Relaxed crystal structures

NaHgP (P63/mmc), relaxed in r2SCAN+rVV10:
{"group": "P6_3/mmc", "cell": {"a": 4.337, "c": 8.227}, "sites": [["Na", "2a", 0, 0, 0], ["Hg", "2d", "1/3", "2/3", 0.75], ["P", "2c", "1/3", "2/3", 0.25]]}

NaCdP (P63mc), relaxed in r2SCAN+rVV10:
{"group": "P6_3mc", "cell": {"a": 4.426, "c": 7.121}, "sites": [["Na", "2a", 0, 0, 0], ["Cd", "2b", "1/3", "2/3", 0.7122], ["P", "2b", "1/3", "2/3", 0.3164]]}

NaGeP (R3m), relaxed in r2SCAN+rVV10:
{"group": "R3m", "cell": {"a": 3.619, "c": 17.147}, "sites": [["Na", "3a", 0, 0, 0.213], ["Ge", "3a", 0, 0, 0.7397], ["P", "3a", 0, 0, 0.005]]}

NaSnP (R3m), relaxed in r2SCAN:
{"group": "R3m", "cell": {"a": 3.861, "c": 18.295}, "sites": [["Na", "3a", 0, 0, 0.5565], ["Sn", "3a", 0, 0, 0.74], ["P", "3a", 0, 0, 0.0002]]}

NaGeP (R3m), relaxed in r2SCAN+rVV10:
{"group": "R3m", "cell": {"a": 3.626, "c": 16.896}, "sites": [["Na", "3a", 0, 0, 0], ["Ge", "3a", 0, 0, 0.1954], ["P", "3a", 0, 0, 0.7928]]}
